Relaxed structures from a DFT study of W on Ir's site at the 1/2⟨110⟩ 60° dislocation in Ir (Fm-3m)

They can include metastable forms and reference structures, such as a clean host or a free molecule. Learned potentials proposed many of the starting structures, and made any amorphous part.

The defect in the dipole's cell (Ir629W), relaxed in PBEsol with the first 417 atoms held:
630
Lattice="41.2196 0 -0.6772 1.2199 26.5685 0.7014 0 0 8.1259" pbc="T T T"
Ir 34.02 0.874 -0.262
Ir 29.19 1.041 -0.292
Ir 24.336 1.26 -0.314
Ir 38.848 0.854 -0.192
Ir 35.643 3.057 -0.193
Ir 30.854 3.17 -0.224
Ir 26.027 3.374 -0.24
Ir 32.51 5.323 -0.163
Ir 27.737 5.492 -0.171
Ir 22.82 5.698 -0.175
Ir 40.429 3.069 -0.131
Ir 37.247 5.254 -0.142
Ir 24.94 7.872 -0.109
Ir 20.484 8.04 -0.073
Ir 26.536 10.019 -0.053
Ir 16.011 7.983 0.024
Ir 21.998 10.23 -0.01
Ir 23.564 12.403 0.025
Ir 17.475 10.246 0.074
Ir 19.005 12.484 0.07
Ir 15.953 14.682 0.139
Ir 20.551 14.695 0.09
Ir 22.118 16.889 0.12
Ir 12.946 10.178 0.213
Ir 14.444 12.432 0.158
Ir 11.351 14.57 0.23
Ir 23.715 19.074 0.159
Ir 25.382 21.24 0.206
Ir 11.497 7.925 0.259
Ir 9.859 12.287 0.304
Ir 27.056 23.379 0.269
Ir 28.732 25.497 0.338
Ir 23.893 25.694 0.313
Ir 8.376 9.992 0.387
Ir 5.27 12.09 0.448
Ir 6.76 14.384 0.36
Ir 2.274 7.549 0.544
Ir 6.922 7.704 0.468
Ir 3.773 9.811 0.503
Ir 2.463 0.949 0.604
Ir 3.997 3.19 0.607
Ir 0.762 5.301 0.563
Ir 5.506 5.436 0.586
Ir 7.292 1.122 0.678
Ir 8.803 3.365 0.669
Ir 10.305 5.602 0.677
Ir 12.145 1.304 0.775
Ir 17.028 1.386 0.948
Ir 13.699 3.519 0.879
Ir 21.9 1.357 1.022
Ir 18.641 3.585 1.041
Ir 36.431 0.846 1.119
Ir 31.609 0.943 1.074
Ir 26.766 1.15 1.052
Ir 33.252 3.097 1.143
Ir 28.447 3.265 1.122
Ir 23.597 3.489 1.104
Ir 15.245 5.711 1.092
Ir 38.034 3.048 1.187
Ir 34.88 5.274 1.2
Ir 39.614 5.263 1.228
Ir 30.131 5.398 1.186
Ir 25.317 5.599 1.183
Ir 20.22 5.746 1.175
Ir 27.206 7.746 1.238
Ir 18.258 8.008 1.315
Ir 22.705 7.995 1.259
Ir 24.265 10.141 1.319
Ir 2.131 25.277 1.271
Ir 19.733 10.259 1.379
Ir 21.284 12.469 1.398
Ir 22.851 14.649 1.43
Ir 5.482 23.209 1.39
Ir 6.988 25.452 1.382
Ir 13.752 7.978 1.495
Ir 15.216 10.219 1.49
Ir 16.726 12.467 1.462
Ir 13.652 14.636 1.533
Ir 18.251 14.704 1.465
Ir 24.428 16.827 1.468
Ir 15.171 16.891 1.512
Ir 19.802 16.921 1.481
Ir 12.038 19.034 1.535
Ir 16.707 19.131 1.51
Ir 21.382 19.122 1.511
Ir 8.789 21.141 1.481
Ir 13.537 21.285 1.504
Ir 18.272 21.353 1.531
Ir 10.291 23.387 1.456
Ir 15.081 23.522 1.514
Ir 11.82 25.629 1.454
Ir 12.154 12.372 1.579
Ir 9.054 14.484 1.645
Ir 10.546 16.768 1.584
Ir 7.398 18.868 1.626
Ir 23.007 21.306 1.554
Ir 24.653 23.467 1.613
Ir 19.867 23.557 1.579
Ir 16.652 25.742 1.564
Ir 21.483 25.749 1.647
Ir 9.222 7.81 1.74
Ir 10.664 10.097 1.656
Ir 7.565 12.187 1.735
Ir 5.95 16.577 1.71
Ir 26.309 25.604 1.682
Ir 6.079 9.893 1.807
Ir 0.049 0.886 1.904
Ir 1.602 3.119 1.934
Ir 3.131 5.362 1.928
Ir 4.603 7.618 1.871
Ir 4.875 1.031 1.997
Ir 6.399 3.274 1.99
Ir 7.892 5.521 1.958
Ir 9.719 1.218 2.072
Ir 11.224 3.461 2.081
Ir 14.583 1.353 2.225
Ir 19.468 1.397 2.347
Ir 16.165 3.555 2.34
Ir 12.782 5.647 2.277
Ir 34.02 0.874 2.447
Ir 29.19 1.041 2.416
Ir 24.336 1.26 2.395
Ir 21.138 3.581 2.435
Ir 38.848 0.854 2.517
Ir 35.643 3.057 2.515
Ir 30.854 3.17 2.485
Ir 26.027 3.374 2.469
Ir 32.51 5.323 2.546
Ir 27.737 5.492 2.538
Ir 17.706 5.741 2.507
Ir 22.82 5.698 2.534
Ir 40.429 3.069 2.577
Ir 37.247 5.254 2.567
Ir 24.94 7.872 2.6
Ir 20.484 8.04 2.636
Ir 16.011 7.983 2.732
Ir 26.536 10.019 2.656
Ir 21.998 10.23 2.698
Ir 23.564 12.403 2.733
Ir 4.559 25.355 2.693
Ir 17.475 10.246 2.783
Ir 19.005 12.484 2.778
Ir 15.953 14.682 2.848
Ir 20.551 14.695 2.799
Ir 17.486 16.921 2.847
Ir 22.118 16.889 2.828
Ir 6.395 21.055 2.807
Ir 11.166 21.22 2.848
Ir 7.888 23.301 2.78
Ir 12.688 23.464 2.837
Ir 9.407 25.544 2.772
Ir 12.946 10.178 2.922
Ir 14.444 12.432 2.867
Ir 11.351 14.57 2.938
Ir 12.857 16.839 2.896
Ir 9.711 18.96 2.923
Ir 14.371 19.093 2.871
Ir 19.045 19.142 2.863
Ir 23.715 19.074 2.867
Ir 25.382 21.24 2.915
Ir 15.905 21.333 2.87
Ir 20.639 21.343 2.898
Ir 17.475 23.554 2.904
Ir 14.233 25.7 2.857
Ir 11.497 7.925 2.968
Ir 9.859 12.287 3.013
Ir 8.244 16.68 2.993
Ir 27.056 23.379 2.977
Ir 22.258 23.529 2.953
Ir 28.732 25.497 3.046
Ir 23.893 25.694 3.022
Ir 19.07 25.762 2.969
Ir 8.376 9.992 3.096
Ir 6.76 14.384 3.069
Ir 6.922 7.704 3.177
Ir 3.773 9.811 3.212
Ir 5.27 12.09 3.156
Ir 2.463 0.949 3.312
Ir 3.997 3.19 3.316
Ir 0.762 5.301 3.272
Ir 5.506 5.436 3.295
Ir 2.274 7.549 3.253
Ir 7.292 1.122 3.386
Ir 8.803 3.365 3.377
Ir 10.305 5.602 3.386
Ir 12.145 1.304 3.484
Ir 13.699 3.519 3.587
Ir 17.028 1.386 3.657
Ir 21.9 1.357 3.731
Ir 18.641 3.585 3.749
Ir 36.431 0.846 3.828
Ir 31.609 0.943 3.783
Ir 26.766 1.15 3.761
Ir 28.447 3.265 3.831
Ir 23.597 3.489 3.813
Ir 15.245 5.711 3.801
Ir 38.034 3.048 3.895
Ir 33.252 3.097 3.852
Ir 34.88 5.274 3.908
Ir 39.614 5.263 3.937
Ir 30.131 5.398 3.894
Ir 25.317 5.599 3.892
Ir 20.22 5.746 3.883
Ir 27.206 7.746 3.947
Ir 18.258 8.008 4.023
Ir 22.705 7.995 3.968
Ir 24.265 10.141 4.028
Ir 2.131 25.277 3.98
Ir 19.733 10.259 4.088
Ir 21.284 12.469 4.106
Ir 22.851 14.649 4.139
Ir 5.482 23.209 4.098
Ir 6.988 25.452 4.091
Ir 13.752 7.978 4.203
Ir 15.216 10.219 4.199
Ir 16.726 12.467 4.17
Ir 13.652 14.636 4.241
Ir 18.251 14.704 4.174
Ir 24.428 16.827 4.177
Ir 15.171 16.891 4.221
Ir 19.802 16.921 4.19
Ir 12.038 19.034 4.244
Ir 16.707 19.132 4.218
Ir 21.382 19.122 4.219
Ir 8.789 21.141 4.19
Ir 13.537 21.285 4.213
Ir 18.272 21.353 4.239
Ir 10.291 23.387 4.164
Ir 15.081 23.522 4.222
Ir 11.82 25.629 4.163
Ir 12.154 12.372 4.288
Ir 10.546 16.768 4.292
Ir 7.398 18.868 4.335
Ir 23.007 21.306 4.263
Ir 24.653 23.467 4.322
Ir 19.867 23.557 4.287
Ir 16.652 25.742 4.273
Ir 9.222 7.81 4.449
Ir 10.664 10.097 4.365
Ir 7.565 12.187 4.444
Ir 9.054 14.484 4.353
Ir 5.95 16.577 4.419
Ir 26.309 25.604 4.39
Ir 21.483 25.749 4.355
Ir 6.079 9.893 4.516
Ir 0.049 0.886 4.613
Ir 1.602 3.119 4.642
Ir 3.131 5.362 4.637
Ir 4.603 7.618 4.579
Ir 4.875 1.031 4.705
Ir 6.399 3.274 4.699
Ir 7.892 5.521 4.667
Ir 9.719 1.218 4.78
Ir 11.224 3.461 4.79
Ir 14.583 1.353 4.933
Ir 16.165 3.555 5.048
Ir 12.782 5.647 4.985
Ir 29.19 1.041 5.125
Ir 24.336 1.26 5.103
Ir 19.468 1.397 5.056
Ir 21.138 3.581 5.144
Ir 34.02 0.874 5.156
Ir 38.848 0.854 5.226
Ir 35.643 3.057 5.224
Ir 30.854 3.17 5.194
Ir 26.027 3.374 5.178
Ir 27.737 5.492 5.246
Ir 17.706 5.741 5.216
Ir 22.82 5.698 5.243
Ir 40.429 3.069 5.286
Ir 32.51 5.323 5.254
Ir 37.247 5.254 5.275
Ir 24.94 7.872 5.308
Ir 20.484 8.04 5.344
Ir 16.011 7.983 5.441
Ir 26.536 10.019 5.365
Ir 21.998 10.23 5.407
Ir 23.564 12.403 5.442
Ir 4.559 25.355 5.402
Ir 17.475 10.246 5.492
Ir 19.005 12.484 5.487
Ir 20.551 14.695 5.508
Ir 22.118 16.889 5.537
Ir 6.395 21.055 5.516
Ir 7.888 23.301 5.489
Ir 12.688 23.464 5.546
Ir 9.407 25.544 5.481
Ir 12.946 10.178 5.63
Ir 14.444 12.432 5.576
Ir 11.351 14.57 5.647
Ir 15.953 14.682 5.556
Ir 12.857 16.839 5.605
Ir 17.486 16.921 5.556
Ir 9.711 18.96 5.631
Ir 14.371 19.093 5.58
Ir 19.045 19.142 5.572
Ir 23.715 19.074 5.576
Ir 11.166 21.22 5.557
Ir 25.382 21.24 5.623
Ir 15.905 21.333 5.579
Ir 20.639 21.343 5.607
Ir 17.475 23.554 5.613
Ir 14.233 25.7 5.565
Ir 11.497 7.925 5.676
Ir 9.859 12.287 5.722
Ir 8.244 16.68 5.702
Ir 27.056 23.379 5.686
Ir 22.258 23.529 5.662
Ir 23.893 25.694 5.73
Ir 19.07 25.762 5.678
Ir 8.376 9.992 5.804
Ir 6.76 14.384 5.778
Ir 28.732 25.497 5.755
Ir 6.922 7.704 5.885
Ir 3.773 9.811 5.921
Ir 5.27 12.09 5.865
Ir 2.463 0.949 6.021
Ir 3.997 3.19 6.024
Ir 0.762 5.301 5.981
Ir 5.506 5.436 6.003
Ir 2.274 7.549 5.961
Ir 7.292 1.122 6.095
Ir 8.803 3.365 6.086
Ir 10.305 5.602 6.094
Ir 12.145 1.304 6.192
Ir 13.699 3.519 6.296
Ir 17.028 1.386 6.366
Ir 21.9 1.357 6.439
Ir 36.431 0.846 6.537
Ir 31.609 0.943 6.492
Ir 26.766 1.15 6.47
Ir 28.447 3.265 6.539
Ir 23.597 3.489 6.521
Ir 18.641 3.585 6.458
Ir 15.245 5.711 6.509
Ir 38.034 3.048 6.604
Ir 33.252 3.097 6.561
Ir 34.88 5.274 6.617
Ir 39.614 5.263 6.645
Ir 30.131 5.398 6.603
Ir 25.317 5.599 6.6
Ir 20.22 5.746 6.592
Ir 27.206 7.746 6.655
Ir 18.258 8.008 6.732
Ir 22.705 7.995 6.677
Ir 24.265 10.141 6.737
Ir 2.131 25.277 6.689
Ir 19.733 10.259 6.796
Ir 21.284 12.469 6.815
Ir 22.851 14.649 6.848
Ir 5.482 23.209 6.807
Ir 6.988 25.452 6.799
Ir 13.752 7.978 6.912
Ir 15.216 10.219 6.908
Ir 16.726 12.467 6.879
Ir 18.251 14.704 6.882
Ir 24.428 16.827 6.886
Ir 15.171 16.891 6.929
Ir 19.802 16.921 6.899
Ir 16.707 19.132 6.927
Ir 21.382 19.122 6.928
Ir 8.789 21.141 6.899
Ir 13.537 21.285 6.922
Ir 18.272 21.353 6.948
Ir 10.291 23.387 6.873
Ir 15.081 23.522 6.931
Ir 11.82 25.629 6.871
Ir 12.154 12.372 6.997
Ir 13.652 14.636 6.95
Ir 10.546 16.768 7.001
Ir 7.398 18.868 7.043
Ir 12.038 19.034 6.952
Ir 23.007 21.306 6.971
Ir 24.653 23.467 7.03
Ir 19.867 23.557 6.996
Ir 16.652 25.742 6.982
Ir 10.664 10.097 7.074
Ir 9.054 14.484 7.062
Ir 5.95 16.577 7.128
Ir 26.309 25.604 7.099
Ir 21.483 25.749 7.064
Ir 9.222 7.81 7.158
Ir 6.079 9.893 7.224
Ir 7.565 12.187 7.153
Ir 0.049 0.886 7.322
Ir 3.131 5.362 7.346
Ir 4.603 7.618 7.288
Ir 4.875 1.031 7.414
Ir 1.602 3.119 7.351
Ir 6.399 3.274 7.407
Ir 7.892 5.521 7.376
Ir 9.719 1.218 7.489
Ir 11.224 3.461 7.498
Ir 14.583 1.353 7.642
Ir 12.782 5.647 7.694
Ir 19.468 1.397 7.765
Ir 16.165 3.555 7.757
Ir 21.138 3.581 7.852
Ir 17.706 5.741 7.925
Ir 4.559 25.355 8.11
Ir 6.395 21.055 8.225
Ir 7.888 23.301 8.198
Ir 9.407 25.544 8.19
Ir 12.857 16.839 8.313
Ir 17.486 16.921 8.265
Ir 9.711 18.96 8.34
Ir 14.371 19.093 8.289
Ir 19.045 19.142 8.28
Ir 11.166 21.22 8.266
Ir 15.905 21.333 8.287
Ir 20.639 21.343 8.316
Ir 12.688 23.464 8.254
Ir 17.475 23.554 8.321
Ir 14.233 25.7 8.274
Ir 8.244 16.68 8.411
Ir 22.258 23.529 8.371
Ir 19.07 25.762 8.387
Ir 34.148 7.5 -0.119
Ir 38.822 7.467 -0.115
Ir 29.503 7.642 -0.119
Ir 35.734 9.699 -0.085
Ir 40.366 9.702 -0.111
Ir 31.114 9.809 -0.073
Ir 37.291 11.907 -0.065
Ir 38.825 14.133 -0.054
Ir 40.343 16.38 -0.075
Ir 41.805 18.628 -0.055
Ir 32.684 11.967 -0.034
Ir 28.116 12.181 -0.007
Ir 34.266 14.167 0.004
Ir 29.707 14.348 0.036
W 35.824 16.381 0.032
Ir 25.145 14.57 0.064
Ir 31.281 16.506 0.082
Ir 26.725 16.739 0.107
Ir 37.326 18.578 0.093
Ir 32.848 18.651 0.141
Ir 28.336 18.902 0.157
Ir 35.228 20.875 0.22
Ir 30.181 21.046 0.21
Ir 40.238 20.882 0.267
Ir 36.834 23.018 0.339
Ir 31.901 23.156 0.285
Ir 3.665 16.477 0.446
Ir 38.465 25.215 0.426
Ir 33.596 25.28 0.364
Ir 2.171 14.211 0.517
Ir 41.78 23.073 0.462
Ir 0.67 11.953 0.553
Ir 36.483 7.47 1.238
Ir 41.158 7.497 1.235
Ir 31.819 7.557 1.234
Ir 33.422 9.735 1.277
Ir 38.051 9.682 1.257
Ir 28.817 9.903 1.289
Ir 34.993 11.93 1.307
Ir 39.587 11.917 1.266
Ir 30.398 12.071 1.335
Ir 36.542 14.143 1.327
Ir 41.1 14.164 1.257
Ir 38.081 16.354 1.335
Ir 3.973 20.986 1.343
Ir 25.84 12.298 1.363
Ir 31.981 14.236 1.375
Ir 27.428 14.464 1.405
Ir 33.558 16.398 1.402
Ir 29.008 16.629 1.45
Ir 39.553 18.616 1.402
Ir 35.07 18.566 1.462
Ir 30.611 18.779 1.506
Ir 26.034 19 1.513
Ir 32.652 20.935 1.566
Ir 37.774 20.859 1.581
Ir 27.772 21.152 1.564
Ir 29.473 23.273 1.63
Ir 39.319 23.041 1.737
Ir 34.346 23.05 1.657
Ir 36.028 25.221 1.743
Ir 31.162 25.384 1.703
Ir 4.465 14.287 1.795
Ir 40.909 25.241 1.844
Ir 1.461 9.747 1.895
Ir 2.971 12.011 1.86
Ir 1.388 16.411 1.885
Ir 2.84 18.654 1.852
Ir 1.48 20.937 2.419
Ir 34.148 7.499 2.59
Ir 38.821 7.47 2.595
Ir 29.502 7.64 2.589
Ir 35.733 9.693 2.623
Ir 40.367 9.703 2.597
Ir 31.114 9.809 2.636
Ir 40.354 16.379 2.644
Ir 37.295 11.889 2.652
Ir 32.693 11.984 2.674
Ir 28.116 12.18 2.702
Ir 38.819 14.135 2.662
Ir 34.264 14.159 2.715
Ir 29.706 14.346 2.744
Ir 35.823 16.353 2.709
Ir 41.808 18.631 2.655
Ir 3.047 23.115 2.666
Ir 25.144 14.57 2.772
Ir 31.268 16.51 2.801
Ir 26.726 16.739 2.818
Ir 37.296 18.594 2.803
Ir 32.852 18.643 2.851
Ir 28.334 18.902 2.865
Ir 35.252 20.891 2.937
Ir 30.18 21.047 2.918
Ir 40.238 20.88 2.977
Ir 36.846 23.033 3.049
Ir 31.9 23.155 2.994
Ir 5.106 18.754 3.079
Ir 38.467 25.218 3.134
Ir 33.595 25.28 3.073
Ir 2.172 14.21 3.225
Ir 3.663 16.477 3.156
Ir 41.779 23.073 3.171
Ir 0.671 11.952 3.261
Ir 36.483 7.468 3.947
Ir 41.16 7.496 3.943
Ir 31.819 7.557 3.943
Ir 33.421 9.737 3.985
Ir 38.051 9.682 3.967
Ir 28.818 9.904 3.998
Ir 34.994 11.929 4.018
Ir 39.593 11.915 3.974
Ir 30.4 12.071 4.043
Ir 36.542 14.132 4.049
Ir 41.103 14.156 3.964
Ir 25.84 12.299 4.071
Ir 31.984 14.241 4.084
Ir 27.428 14.464 4.114
Ir 33.557 16.403 4.118
Ir 38.074 16.359 4.052
Ir 39.544 18.613 4.106
Ir 3.972 20.985 4.052
Ir 29.009 16.629 4.16
Ir 35.074 18.574 4.178
Ir 30.609 18.785 4.214
Ir 26.033 19.001 4.222
Ir 32.658 20.938 4.274
Ir 37.77 20.866 4.29
Ir 27.771 21.152 4.273
Ir 29.472 23.273 4.339
Ir 39.319 23.044 4.446
Ir 34.351 23.051 4.366
Ir 31.16 25.385 4.411
Ir 4.466 14.286 4.503
Ir 36.027 25.222 4.452
Ir 1.461 9.747 4.604
Ir 2.972 12.011 4.569
Ir 1.388 16.41 4.595
Ir 2.842 18.653 4.56
Ir 40.909 25.242 4.553
Ir 1.478 20.937 5.127
Ir 34.148 7.499 5.299
Ir 38.821 7.47 5.301
Ir 29.502 7.64 5.297
Ir 35.733 9.692 5.333
Ir 40.367 9.702 5.307
Ir 31.114 9.809 5.344
Ir 37.296 11.887 5.343
Ir 40.354 16.378 5.33
Ir 32.693 11.984 5.387
Ir 28.116 12.18 5.41
Ir 38.82 14.137 5.364
Ir 34.263 14.16 5.419
Ir 41.805 18.632 5.362
Ir 3.046 23.115 5.375
Ir 29.705 14.345 5.453
Ir 25.144 14.57 5.482
Ir 35.815 16.363 5.476
Ir 31.269 16.508 5.49
Ir 26.726 16.739 5.523
Ir 32.853 18.64 5.548
Ir 37.297 18.597 5.51
Ir 28.334 18.903 5.575
Ir 35.252 20.89 5.628
Ir 30.182 21.047 5.627
Ir 40.238 20.884 5.685
Ir 31.901 23.155 5.701
Ir 5.106 18.754 5.789
Ir 36.843 23.035 5.757
Ir 38.466 25.217 5.844
Ir 33.595 25.28 5.78
Ir 2.172 14.21 5.935
Ir 3.663 16.476 5.861
Ir 41.78 23.074 5.88
Ir 0.671 11.951 5.972
Ir 36.483 7.469 6.656
Ir 41.158 7.496 6.652
Ir 31.819 7.557 6.651
Ir 33.422 9.737 6.692
Ir 38.051 9.681 6.679
Ir 28.817 9.903 6.706
Ir 34.994 11.932 6.727
Ir 39.587 11.917 6.683
Ir 41.1 14.163 6.672
Ir 30.398 12.071 6.75
Ir 25.84 12.298 6.78
Ir 36.54 14.144 6.762
Ir 31.982 14.237 6.795
Ir 27.428 14.464 6.823
Ir 33.554 16.401 6.84
Ir 38.072 16.365 6.768
Ir 39.551 18.62 6.811
Ir 3.973 20.985 6.761
Ir 29.008 16.63 6.871
Ir 35.065 18.574 6.904
Ir 30.612 18.779 6.921
Ir 26.034 19 6.931
Ir 32.653 20.935 6.98
Ir 37.766 20.863 6.996
Ir 27.772 21.152 6.981
Ir 29.473 23.273 7.048
Ir 34.347 23.052 7.075
Ir 31.161 25.385 7.12
Ir 4.465 14.287 7.212
Ir 39.317 23.042 7.155
Ir 36.028 25.221 7.162
Ir 1.461 9.747 7.313
Ir 2.972 12.011 7.278
Ir 1.387 16.412 7.305
Ir 2.84 18.654 7.269
Ir 40.909 25.241 7.261
Ir 1.478 20.936 7.836
Ir 3.047 23.114 8.083
Ir 5.105 18.754 8.497
